Relaxed structures: I41/a BaMoO4(001) on P4/nmm AgLaOS(001)

1 cell of BaMoO4(001) on 2 of AgLaOS(001), with [010] along [110]; the film is strained by +2.5% and +2.5% in the plane and −3.2% along its normal. The learned potential PET-MAD placed the film on the substrate, for up to three pairs of terminations. DFT then relaxed up to 6 Å on each side of the interface, with the rest of the substrate held and the rest of the film rigid, and the same atoms of each slab alone.

The interface (8 Ag, 6 Ba, 8 La, 6 Mo, 32 O and 8 S atoms), relaxed in r2SCAN+rVV10:
68
Lattice="4.0521 4.0521 0 -4.0521 4.0521 0 0 0 50.4" pbc="T T F"
Ag 0.002 4.048 7.37
Ag 0.002 8.1 7.37
S -0.01 2.021 8.573
S -0.01 6.073 8.573
La -2.028 4.052 10.222
La 2.024 4.052 10.222
O 2.026 2.026 11.438
O -0.001 4.051 11.412
O 4.051 4.051 11.412
O 2.025 6.078 11.438
La 0 2.026 12.668
La 0 6.078 12.668
S -2.026 4.052 14.203
S 2.026 4.052 14.203
Ag 0 0 15.941
Ag -2.026 2.026 15.941
Ag 2.026 2.026 15.941
Ag 0 4.052 15.941
S 0 2.026 17.679
S 0 6.078 17.679
La -2.026 4.052 19.215
La 2.026 4.052 19.215
O -0.003 4.054 20.447
O 4.05 4.051 20.422
O 2.022 6.079 20.449
O -2.024 6.079 20.467
La -0.003 2.018 21.661
La 0.006 6.083 21.692
S -2.236 4.009 23.323
S 2.045 4.135 23.309
Ag -1.985 6.102 24.444
Ag -1.669 2.059 24.611
O 0.19 2.525 26.028
O -0.31 5.429 26.023
Ba 0.084 8.018 26.76
Mo 0.021 4.006 27.006
O 1.565 4.33 27.84
O -1.435 3.71 27.985
O 0.65 1.601 28.907
O -0.523 6.384 28.921
Mo -1.962 5.994 29.895
Ba 2.089 5.986 29.931
O 1.718 3.374 30.885
O -1.601 4.559 30.883
O -0.309 1.348 31.971
O 0.428 6.585 31.97
Ba 0.058 3.967 32.954
Mo 0.057 8.017 32.956
O 2.672 3.597 33.94
O -2.561 4.332 33.941
O -0.533 2.308 35.023
O 0.647 5.627 35.024
Ba -1.968 5.992 36.01
Mo 2.084 5.992 36.007
O -2.334 3.374 36.994
O 2.452 4.559 36.993
O 0.428 2.533 38.079
O -0.309 5.4 38.081
Mo 0.058 3.966 39.063
Ba 0.061 8.018 39.066
O -1.383 3.587 40.036
O 1.499 4.346 40.035
O 0.573 1.606 41.134
O -0.457 6.328 41.135
Mo -1.967 5.989 42.056
Ba 2.086 5.988 42.109
O 1.815 3.36 43.043
O -1.694 4.561 43.037

The strained slab of I41/a BaMoO4(001) alone (6 Ba, 6 Mo and 24 O atoms), relaxed in r2SCAN+rVV10:
36
Lattice="4.0521 4.0521 0 -4.0521 4.0521 0 0 0 30.24" pbc="T T F"
O 0.308 2.562 6.647
O -0.237 5.394 6.647
Mo 0.036 3.978 7.641
Ba 0.037 8.03 7.56
O -1.477 3.646 8.562
O 1.551 4.311 8.559
O 0.622 1.58 9.619
O -0.547 6.376 9.619
Mo -1.989 6.003 10.595
Ba 2.064 6.003 10.604
O 1.697 3.384 11.58
O -1.622 4.569 11.579
O -0.33 1.358 12.666
O 0.407 6.595 12.665
Ba 0.037 3.977 13.649
Mo 0.035 8.027 13.652
O 2.651 3.608 14.635
O -2.582 4.343 14.636
O -0.554 2.318 15.718
O 0.626 5.638 15.719
Ba -1.99 6.002 16.705
Mo 2.063 6.003 16.702
O -2.355 3.385 17.689
O 2.43 4.569 17.688
O 0.407 2.543 18.775
O -0.33 5.41 18.776
Mo 0.037 3.976 19.758
Ba 0.039 8.028 19.762
O -1.405 3.598 20.731
O 1.478 4.356 20.73
O 0.552 1.617 21.829
O -0.478 6.338 21.83
Mo -1.989 5.999 22.751
Ba 2.065 5.998 22.804
O 1.793 3.37 23.739
O -1.715 4.571 23.732
